Relaxed surfaces of AgCu2O4 (C2/m)

Miller indices refer to the conventional cell with roughly a = 11.4 Å, b = 2.8 Å, c = 5.3 Å, beta = 108.2°. A slab's termination, or an adsorbate's site, needn't be the most stable one. Unless it was free, the lattice is the bulk crystal's, which may come from another functional.

A (100) slab (3 Ag, 6 Cu and 12 O atoms), relaxed in r2SCAN:
21
Lattice="2.7932 0 0 0 5.324 0 0 0 28.3676" pbc="T T F"
O 0 0.331 7.203
O 0 3.274 7.327
Cu 1.397 4.462 7.293
Ag 0 1.74 8.736
O 0 0.232 10.156
O 0 3.133 10.284
Cu 1.397 4.364 10.258
O 1.397 3.883 12.636
Cu 0 2.652 12.675
O 1.397 1.462 12.778
Ag 1.397 5.274 14.184
O 1.397 3.763 15.59
O 1.397 1.342 15.731
Cu 0 2.573 15.693
Cu 1.397 0.86 18.11
O 0 2.092 18.083
O 0 4.993 18.211
Ag 0 3.485 19.632
O 0 1.951 21.04
Cu 1.397 0.763 21.075
O 0 4.894 21.165
